Relaxed structures: P4/mmm SrNb4O6(001) on P41212 Ti5Si4(001)

5 cells of SrNb4O6(001) on 2 of Ti5Si4(001), with [2-10] along [110]; the film is strained by +1.5% and +1.5% in the plane and −0.6% along its normal. The learned potential PET-MAD placed the film on the substrate, for up to three pairs of terminations. DFT then relaxed up to 6 Å on each side of the interface, with the rest of the substrate held and the rest of the film rigid, and the same atoms of each slab alone.

The interface (40 Nb, 60 O, 32 Si, 10 Sr and 40 Ti atoms), relaxed in r2SCAN+rVV10:
182
Lattice="6.6787 6.6787 0 -6.6787 6.6787 0 0 0 40.96" pbc="T T F"
Si -1.523 2.876 6.779
Si -1.523 9.555 6.779
Ti -3.345 7.693 6.867
Ti 3.333 7.693 6.867
Si -5.164 5.889 7.159
Si 1.514 5.889 7.159
Ti -0.052 1.047 7.622
Ti -0.052 7.725 7.622
Ti -3.32 4.354 7.686
Ti 3.359 4.354 7.686
Si 1.943 2.44 8.336
Si 1.943 9.119 8.336
Si -1.94 6.331 8.405
Si 4.739 6.331 8.405
Ti -0.025 4.37 8.678
Ti -0.026 11.049 8.678
Ti -2.202 8.864 9.195
Ti 4.477 8.864 9.195
Ti -4.337 6.73 9.635
Ti 2.342 6.73 9.635
Si 0.281 2.024 9.96
Si 0.281 8.703 9.96
Si -2.374 4.701 10.096
Si 4.305 4.701 10.096
Ti 2.358 3.323 10.693
Ti -0.988 6.707 10.744
Ti 5.69 6.707 10.744
Ti 2.358 10.002 10.693
Si 0.943 5.302 11.27
Si 0.943 11.981 11.27
Si -3.032 8.018 11.463
Si 3.647 8.018 11.463
Ti -1.033 3.322 11.828
Ti -1.033 10.001 11.828
Ti 1.143 1.143 12.217
Ti 1.143 7.822 12.217
Ti -3.357 5.646 12.607
Ti 3.322 5.646 12.607
Si 1.343 3.657 12.996
Si 1.339 10.329 12.975
Si -1.387 7.62 13.164
Si 5.3 7.631 13.165
Ti 0.025 5.682 13.686
Ti 0.025 12.362 13.665
Ti -3.375 9.011 13.805
Ti 3.305 9.015 13.781
Si -1.957 4.285 14.301
Si -1.962 10.965 14.297
Si -4.698 6.98 14.52
Si 1.991 6.971 14.517
Ti 0.025 2.351 14.839
Ti 0.047 9.002 14.804
Ti 2.198 11.145 15.232
Ti 2.201 4.475 15.288
Ti -2.326 6.633 15.646
Ti 4.403 6.667 15.627
Si -0.313 4.748 16.014
Si -0.293 11.362 15.956
Si 2.354 8.667 16.143
Si -4.354 8.677 16.211
Ti -2.259 3.27 16.71
Ti -2.256 9.939 16.676
Ti -5.568 6.577 16.924
Ti 1.18 6.584 16.989
Si -0.85 1.341 17.282
Si -0.82 8.022 17.27
Si -3.728 5.08 17.618
Si 3.153 5.2 17.588
Ti 0.783 9.976 17.824
Ti 0.684 3.327 17.87
Ti -1.296 5.691 18.156
Ti -1.09 12.239 18.166
O 0.513 3.114 19.889
Nb -0.209 7.825 19.915
O 0.581 9.79 19.886
Nb 1.292 11.845 19.941
Nb -1.582 3.576 19.993
O -0.95 5.751 20.041
Nb 3.63 6.385 20.023
O -4.831 7.128 20.026
O 1.725 7.083 20.015
O -2.213 8.43 20.043
O 4.369 8.363 20.044
Nb -4.134 9.06 20.041
O -0.885 12.42 20.049
O 3.116 4.375 20.111
O -3.49 4.364 20.162
Nb 0.461 3.067 21.986
Nb 0.474 9.771 22.003
O -0.208 1.07 22.111
Nb -3.529 4.408 22.129
Nb 3.124 4.407 22.089
O 1.112 5.068 22.118
Nb -0.885 5.732 22.064
O -2.873 6.421 22.148
Nb -4.873 7.104 22.065
Nb 1.767 7.086 22.059
Nb -2.197 8.423 22.062
Nb 4.455 8.389 22.076
O 2.452 9.079 22.148
O -1.527 10.427 22.12
Nb -0.885 12.427 22.061
O 0.461 3.064 24.16
Nb -1.532 3.733 24.169
O -3.55 4.402 24.234
O 3.128 4.407 24.214
O -0.876 5.743 24.195
Nb 3.796 6.412 24.168
O -4.885 7.074 24.198
O 1.791 7.081 24.195
Nb -0.211 7.754 24.168
O -2.207 8.422 24.204
O 4.464 8.413 24.203
Nb -4.22 9.075 24.176
O 0.461 9.75 24.163
Nb 1.121 11.749 24.166
O -0.876 12.423 24.192
O -0.207 1.067 26.224
O 1.129 5.075 26.224
O -2.878 6.41 26.224
O 2.464 9.082 26.224
O -1.543 10.418 26.224
Nb 0.46 3.072 26.305
Nb -3.547 4.408 26.305
Nb 3.131 4.406 26.304
Nb -0.876 5.742 26.304
Nb -4.883 7.078 26.304
Nb 1.795 7.079 26.305
Nb -2.212 8.415 26.305
Nb 4.467 8.414 26.304
Nb 0.46 9.749 26.304
Nb -0.876 12.422 26.305
Nb -1.543 3.738 28.235
Nb 3.799 6.409 28.235
Nb -0.208 7.745 28.235
Nb -4.215 9.081 28.235
Nb 1.128 11.752 28.235
O 0.461 3.07 28.42
O -3.546 4.406 28.42
O 3.128 4.407 28.418
O -0.879 5.743 28.418
O -4.886 7.078 28.418
O 1.797 7.078 28.42
O -2.211 8.413 28.42
O 4.464 8.414 28.418
O 0.457 9.75 28.418
O -0.875 12.421 28.42
Sr -0.182 1.083 30.091
Sr 1.154 5.091 30.091
Sr -2.853 6.426 30.091
Sr 2.49 9.098 30.091
Sr -1.517 10.434 30.091
O -1.568 3.721 30.338
O 3.775 6.393 30.338
O -0.233 7.729 30.338
O -4.24 9.065 30.338
O 1.103 11.736 30.338
O 0.516 3.163 32.273
Nb -1.455 3.8 32.273
O 3.217 4.412 32.267
O -3.491 4.499 32.273
O -0.79 5.747 32.267
Nb 3.888 6.471 32.273
O -4.797 7.083 32.267
O 1.852 7.17 32.273
Nb -0.119 7.807 32.273
O 4.553 8.419 32.267
O -2.155 8.506 32.273
Nb -4.126 9.142 32.273
O 0.546 9.755 32.267
Nb 1.217 11.814 32.273
O -0.819 12.513 32.273
Sr -0.019 1.195 33.817
Sr 1.317 5.202 33.817
Sr -2.69 6.538 33.817
Sr 2.653 9.21 33.817
Sr -1.355 10.546 33.817
O -1.673 3.646 34.186
O 3.67 6.318 34.186
O -0.337 7.653 34.186
O -4.344 8.989 34.186
O 0.999 11.661 34.186

The strained slab of P4/mmm SrNb4O6(001) alone (40 Nb, 60 O and 10 Sr atoms), relaxed in r2SCAN+rVV10:
110
Lattice="6.6787 6.6787 0 -6.6787 6.6787 0 0 0 28" pbc="T T F"
O 0.471 3.054 6.939
O -3.536 4.39 6.939
O 3.143 4.389 6.939
O -0.864 5.725 6.939
O -4.872 7.061 6.939
O 1.807 7.061 6.939
O -2.2 8.397 6.939
O 4.479 8.397 6.939
O 0.471 9.732 6.939
O -0.864 12.404 6.939
Nb -1.532 3.722 7.045
Nb 3.811 6.393 7.045
Nb -0.196 7.729 7.045
Nb -4.204 9.065 7.045
Nb 1.14 11.737 7.045
Nb 0.471 3.054 8.955
Nb -3.536 4.389 8.955
Nb 3.143 4.39 8.955
Nb -0.864 5.726 8.955
Nb -4.872 7.061 8.955
Nb 1.807 7.061 8.955
Nb -2.2 8.396 8.955
Nb 4.479 8.397 8.955
Nb 0.471 9.732 8.955
Nb -0.864 12.404 8.955
O -0.197 1.05 9.092
O 1.139 5.058 9.093
O -2.868 6.393 9.093
O 2.475 9.065 9.093
O -1.532 10.4 9.092
O 0.471 3.054 11.119
Nb -1.533 3.721 11.13
O -3.536 4.39 11.119
O 3.143 4.389 11.119
O -0.865 5.725 11.119
Nb 3.81 6.393 11.13
O -4.872 7.061 11.119
O 1.807 7.061 11.119
Nb -0.197 7.729 11.129
O -2.2 8.397 11.119
O 4.478 8.397 11.119
Nb -4.204 9.065 11.13
O 0.471 9.732 11.119
Nb 1.139 11.736 11.13
O -0.864 12.404 11.119
O -0.195 1.051 13.143
O 1.141 5.059 13.143
O -2.866 6.394 13.143
O 2.477 9.066 13.143
O -1.53 10.401 13.143
Nb 0.472 3.056 13.225
Nb -3.535 4.391 13.225
Nb 3.143 4.39 13.224
Nb -0.864 5.726 13.224
Nb -4.871 7.061 13.224
Nb 1.808 7.063 13.225
Nb -2.199 8.399 13.225
Nb 4.479 8.397 13.224
Nb 0.472 9.733 13.224
Nb -0.864 12.406 13.225
Nb -1.531 3.722 15.155
Nb 3.812 6.393 15.155
Nb -0.196 7.729 15.155
Nb -4.203 9.065 15.155
Nb 1.14 11.736 15.155
O 0.473 3.054 15.34
O -3.534 4.39 15.34
O 3.14 4.391 15.338
O -0.867 5.726 15.338
O -4.874 7.062 15.338
O 1.809 7.061 15.34
O -2.198 8.397 15.34
O 4.476 8.398 15.338
O 0.469 9.733 15.338
O -0.863 12.404 15.34
Sr -0.169 1.067 17.011
Sr 1.166 5.074 17.011
Sr -2.841 6.41 17.011
Sr 2.502 9.082 17.011
Sr -1.505 10.417 17.011
O -1.556 3.705 17.258
O 3.787 6.377 17.258
O -0.22 7.713 17.258
O -4.228 9.048 17.258
O 1.115 11.72 17.258
O 0.529 3.147 19.193
Nb -1.442 3.783 19.193
O 3.23 4.395 19.186
O -3.479 4.482 19.193
O -0.777 5.731 19.186
Nb 3.901 6.455 19.193
O -4.785 7.067 19.186
O 1.864 7.154 19.193
Nb -0.107 7.79 19.193
O 4.566 8.402 19.186
O -2.143 8.49 19.193
Nb -4.114 9.126 19.193
O 0.558 9.738 19.186
Nb 1.229 11.798 19.193
O -0.807 12.497 19.193
Sr -0.007 1.179 20.737
Sr 1.329 5.186 20.737
Sr -2.678 6.522 20.737
Sr 2.665 9.193 20.737
Sr -1.342 10.529 20.737
O -1.66 3.63 21.106
O 3.683 6.301 21.106
O -0.325 7.637 21.106
O -4.332 8.973 21.106
O 1.011 11.644 21.106

The interface (40 Nb, 60 O, 32 Si, 10 Sr and 40 Ti atoms), relaxed in r2SCAN+rVV10:
182
Lattice="6.6787 6.6787 0 -6.6787 6.6787 0 0 0 40.32" pbc="T T F"
Si -5.188 5.889 6.588
Si 1.491 5.889 6.588
Ti -0.103 0.994 6.897
Ti -0.103 7.673 6.897
Ti -3.391 4.314 6.971
Ti 3.288 4.314 6.971
Si 1.992 2.284 7.481
Si 1.992 8.963 7.481
Si -2.076 6.37 7.568
Si 4.603 6.37 7.568
Ti -0.01 4.422 8.104
Ti -0.01 11.101 8.104
Ti -2.178 2.222 8.376
Ti -2.178 8.901 8.376
Ti -4.351 6.715 8.932
Ti 2.328 6.715 8.932
Si 0.287 2.022 9.168
Si 0.287 8.701 9.168
Si -2.38 4.702 9.311
Si 4.299 4.702 9.311
Ti 2.348 3.311 9.891
Ti 2.348 9.99 9.891
Ti -1.004 6.71 9.951
Ti 5.675 6.71 9.951
Si 0.927 5.298 10.526
Si 0.927 11.976 10.526
Si -3.023 8.033 10.685
Si 3.656 8.033 10.685
Ti -1.04 3.318 11.052
Ti -1.04 9.996 11.052
Ti 1.143 1.149 11.452
Ti 1.143 7.827 11.452
Ti -3.357 5.646 11.835
Ti 3.322 5.646 11.835
Si 1.33 3.642 12.213
Si 1.33 10.321 12.213
Si -1.374 7.63 12.384
Si 5.304 7.63 12.384
Ti 0.02 5.682 12.935
Ti -3.366 9.039 12.964
Ti 3.309 9.019 13.008
Ti 0.006 12.343 12.979
Si -1.955 4.279 13.517
Si -1.967 10.968 13.606
Si -4.695 6.982 13.669
Si 2.012 6.976 13.723
Ti 0.018 2.339 14.065
Ti 0.018 8.996 14.107
Ti -4.468 4.488 14.494
Ti 2.191 4.499 14.509
Ti -2.342 6.657 14.723
Ti 4.393 6.689 14.872
Si -0.335 4.736 15.283
Si -4.303 8.645 15.304
Si 2.359 8.665 15.396
Si -0.267 11.293 15.382
Ti -2.327 3.345 15.918
Ti -5.621 6.614 16.014
Ti -2.364 10.006 16.047
Ti 1.081 6.614 16.123
Si -0.993 7.873 16.435
Si -0.848 1.257 16.687
Si -3.568 5.522 16.698
Si 3.06 5.357 16.846
Ti 1.13 3.442 16.958
Ti 1.745 10.281 17.435
Ti 3.42 7.796 17.634
Ti -3.313 7.905 17.568
Ti 5.429 5.463 17.669
Ti -1.377 5.619 17.668
Si -0.631 9.622 17.897
Si -1.166 3.074 18.037
Nb -4.028 5.901 19.36
O -3.396 7.983 19.531
Nb -2.791 10.072 19.479
O 1.995 10.578 19.462
O 1.958 3.918 19.562
O 4.835 5.279 19.605
O -1.93 5.402 19.603
O -5.996 6.611 19.634
Nb 5.417 7.306 19.643
O 3.331 7.861 19.594
Nb 1.316 8.525 19.575
O -0.77 9.184 19.609
O -0.819 2.707 19.7
Nb 0.121 4.686 19.721
O 0.659 6.625 19.657
Nb -2.017 5.3 21.645
Nb -3.348 7.977 21.606
Nb 2.001 10.61 21.566
O 1.333 1.951 21.69
Nb -0.666 2.632 21.735
O -2.681 3.288 21.682
Nb 2.02 3.944 21.692
Nb 4.682 5.274 21.656
O 2.681 5.954 21.721
Nb -5.974 6.602 21.651
Nb 0.671 6.637 21.715
O -1.349 7.299 21.702
Nb 3.335 7.957 21.659
Nb -0.69 9.294 21.658
O 0.013 11.281 21.671
Nb -4.008 5.951 23.725
Nb 5.358 7.277 23.745
Nb -2.662 9.951 23.738
O 2.006 10.638 23.737
O -0.675 2.623 23.804
O 2.01 3.949 23.784
Nb -0.001 4.63 23.754
O -2.003 5.297 23.772
O 4.697 5.277 23.774
O -6 6.621 23.787
O 0.662 6.638 23.806
O -3.334 7.955 23.758
O 3.345 7.956 23.774
Nb 1.344 8.653 23.75
O -0.664 9.293 23.773
O 1.342 1.951 25.811
O -2.666 3.287 25.811
O 2.677 5.959 25.811
O -1.33 7.294 25.811
O 0.006 11.302 25.811
Nb -0.663 2.619 25.891
Nb 2.008 3.956 25.892
Nb -1.999 5.292 25.892
Nb 4.68 5.29 25.891
Nb -6.006 6.627 25.892
Nb 0.672 6.626 25.891
Nb -3.335 7.962 25.891
Nb 3.344 7.963 25.892
Nb -0.663 9.299 25.892
Nb 2.008 10.633 25.891
Nb 0.005 4.622 27.822
Nb -4.002 5.958 27.822
Nb 5.348 7.293 27.822
Nb 1.341 8.629 27.822
Nb -2.667 9.965 27.822
O -0.666 2.619 28.005
O 2.01 3.954 28.007
O -1.998 5.29 28.007
O 4.677 5.291 28.005
O -6.005 6.626 28.007
O 0.67 6.626 28.005
O -3.338 7.962 28.005
O 3.345 7.961 28.007
O -0.662 9.297 28.007
O 2.005 10.634 28.005
Sr 1.367 1.967 29.678
Sr -2.64 3.303 29.678
Sr 2.703 5.974 29.678
Sr -1.305 7.31 29.678
Sr 0.031 11.317 29.678
O -0.02 4.605 29.925
O -4.027 5.941 29.925
O 5.323 7.277 29.925
O 1.316 8.613 29.925
O -2.691 9.948 29.925
O -0.577 2.624 31.854
O 2.065 4.047 31.86
Nb 0.094 4.683 31.86
O 4.766 5.295 31.854
O -1.942 5.383 31.86
Nb -3.913 6.019 31.86
O 0.759 6.631 31.854
O -5.95 6.718 31.86
Nb 5.437 7.355 31.86
O -3.248 7.967 31.854
O 3.401 8.054 31.86
Nb 1.429 8.691 31.86
O -0.607 9.39 31.86
Nb -2.578 10.026 31.86
O 2.095 10.638 31.854
Sr 1.53 2.079 33.404
Sr -2.478 3.415 33.404
Sr 2.865 6.086 33.404
Sr -1.142 7.422 33.404
Sr 0.194 11.429 33.404
O -0.124 4.53 33.773
O -4.131 5.866 33.773
O 5.219 7.202 33.773
O 1.212 8.537 33.773
O -2.796 9.873 33.773

The interface (40 Nb, 60 O, 32 Si, 10 Sr and 40 Ti atoms), relaxed in r2SCAN+rVV10:
182
Lattice="6.6787 6.6787 0 -6.6787 6.6787 0 0 0 40.32" pbc="T T F"
Ti 2.132 4.404 6.5
Ti 2.132 11.082 6.5
Si -0.348 4.856 6.958
Si -0.348 11.535 6.958
Ti -2.399 6.627 7.075
Ti 4.28 6.627 7.075
Si -4.144 8.606 7.277
Si 2.535 8.606 7.277
Ti -2.258 3.427 7.829
Ti -2.258 10.106 7.829
Ti -5.616 6.709 7.931
Ti 1.062 6.709 7.931
Si -0.939 1.372 8.547
Si -0.939 8.051 8.547
Si -3.679 5.273 8.682
Si 3 5.273 8.682
Ti 1.043 3.377 8.942
Ti 1.043 10.056 8.942
Ti -1.138 5.537 9.402
Ti -1.138 12.216 9.402
Ti -3.3 7.701 9.829
Ti 3.379 7.701 9.829
Si -1.327 3.057 10.18
Si -1.327 9.735 10.18
Si -5.309 5.729 10.356
Si 1.37 5.729 10.356
Ti -0.024 0.992 10.907
Ti -0.024 7.671 10.907
Ti -3.312 4.324 10.999
Ti 3.367 4.324 10.999
Si 1.964 2.391 11.502
Si 1.964 9.07 11.502
Si -2 6.374 11.679
Si 4.679 6.374 11.679
Ti -0.017 4.372 12.057
Ti -0.017 11.051 12.057
Ti -2.196 2.196 12.447
Ti -2.196 8.875 12.447
Ti 2.345 6.726 12.847
Ti -4.356 6.707 12.873
Si 0.326 1.99 13.231
Si 0.351 8.652 13.188
Si -2.387 4.727 13.388
Si 4.29 4.734 13.401
Ti 2.334 3.332 13.899
Ti 2.352 10.003 13.939
Ti -1.021 6.737 14.007
Ti 5.672 6.724 14.025
Si 0.955 5.315 14.456
Si 0.949 11.997 14.561
Si -3.095 8.062 14.749
Si 3.617 8.034 14.788
Ti -0.901 9.964 14.929
Ti -1.038 3.277 15.058
Ti 1.137 7.857 15.521
Ti 1.089 1.155 15.588
Ti -3.364 5.681 15.809
Ti 3.278 5.648 15.882
Si 1.379 3.681 16.239
Si 1.451 10.395 16.286
Si 5.264 7.613 16.44
Si -1.445 7.685 16.364
Ti -0.045 5.692 16.728
Ti -0.036 12.288 16.954
Si -1.835 10.711 17.136
Ti -3.473 8.954 17.34
Ti 3.289 9.022 17.314
Si -2.001 4.44 17.439
Si -4.64 6.735 17.785
Si 1.923 6.765 17.823
Ti -0.3 2.747 17.945
Ti 0.138 8.932 17.95
Nb -4.247 4.451 19.033
Nb 4.112 7.267 19.345
Nb -0.258 5.763 19.406
O -3.417 9.211 19.526
O 3.206 9.182 19.459
O -0.673 1.31 19.582
O 0.476 3.78 19.588
O 1.939 6.52 19.593
O -0.673 7.917 19.58
Nb -1.551 10.026 19.612
O 0.543 10.409 19.578
Nb 1.38 1.812 19.689
O -2.236 5.203 19.657
O 4.63 5.315 19.667
O -4.761 6.473 19.662
Nb 3.256 9.162 21.52
O -1.439 3.211 21.646
Nb 0.57 3.903 21.628
Nb -2.127 5.21 21.643
Nb 1.922 6.563 21.61
Nb -0.764 7.856 21.603
O 1.238 8.548 21.629
Nb 0.585 10.562 21.623
Nb -0.765 1.219 21.655
O 2.577 4.558 21.658
Nb 4.584 5.234 21.678
Nb -4.766 6.534 21.696
O -2.767 7.223 21.682
Nb -3.43 9.232 21.664
O -0.088 12.571 21.66
Nb 1.238 1.871 23.712
Nb -4.093 4.52 23.689
Nb -0.099 5.888 23.691
Nb 3.897 7.241 23.691
O -0.75 7.89 23.747
O 3.244 9.22 23.715
Nb -1.401 9.891 23.695
O -0.77 1.215 23.761
O 0.571 3.88 23.752
O -2.095 5.207 23.777
O 4.593 5.228 23.785
O -4.771 6.54 23.784
O 1.907 6.554 23.75
O -3.424 9.222 23.755
O 0.595 10.541 23.751
O -1.424 3.213 25.788
O 2.583 4.548 25.788
O -2.76 7.22 25.788
O 1.247 8.556 25.788
O -0.089 12.563 25.788
Nb -0.757 1.208 25.868
Nb 0.58 3.879 25.869
Nb -2.093 5.215 25.868
Nb 4.587 5.215 25.869
Nb -4.763 6.551 25.869
Nb 1.915 6.551 25.868
Nb -0.755 7.887 25.869
Nb -3.429 9.222 25.868
Nb 3.252 9.222 25.869
Nb 0.579 10.558 25.868
Nb 1.246 1.876 27.799
Nb -4.097 4.548 27.799
Nb -0.09 5.883 27.799
Nb 3.918 7.219 27.799
Nb -1.425 9.891 27.799
O -0.756 1.205 27.982
O 0.579 3.881 27.984
O -2.092 5.212 27.982
O 4.586 5.216 27.984
O 1.915 6.548 27.982
O -4.764 6.552 27.984
O -0.757 7.888 27.984
O -3.428 9.22 27.982
O 3.25 9.224 27.984
O 0.579 10.555 27.982
Sr -1.408 3.238 29.655
Sr 2.599 4.574 29.655
Sr -2.744 7.245 29.655
Sr 1.263 8.581 29.655
Sr -0.073 12.588 29.655
O 1.23 1.851 29.902
O -4.113 4.523 29.902
O -0.106 5.859 29.902
O 3.901 7.194 29.902
O -1.442 9.866 29.902
O -0.752 1.294 31.831
Nb 1.308 1.965 31.837
O 0.671 3.936 31.837
Nb -4.035 4.636 31.837
O -2.087 5.301 31.831
O 4.678 5.272 31.837
Nb -0.028 5.972 31.837
O -4.672 6.608 31.837
O 1.92 6.637 31.831
Nb 3.979 7.308 31.837
O -0.665 7.943 31.837
O -3.423 9.309 31.831
O 3.343 9.279 31.837
Nb -1.364 9.979 31.837
O 0.584 10.644 31.831
Sr -1.296 3.401 33.381
Sr 2.711 4.737 33.381
Sr -2.632 7.408 33.381
Sr 1.375 8.744 33.381
Sr 0.039 12.751 33.381
O 1.154 1.747 33.75
O -4.189 4.419 33.75
O -0.181 5.754 33.75
O 3.826 7.09 33.75
O -1.517 9.761 33.75
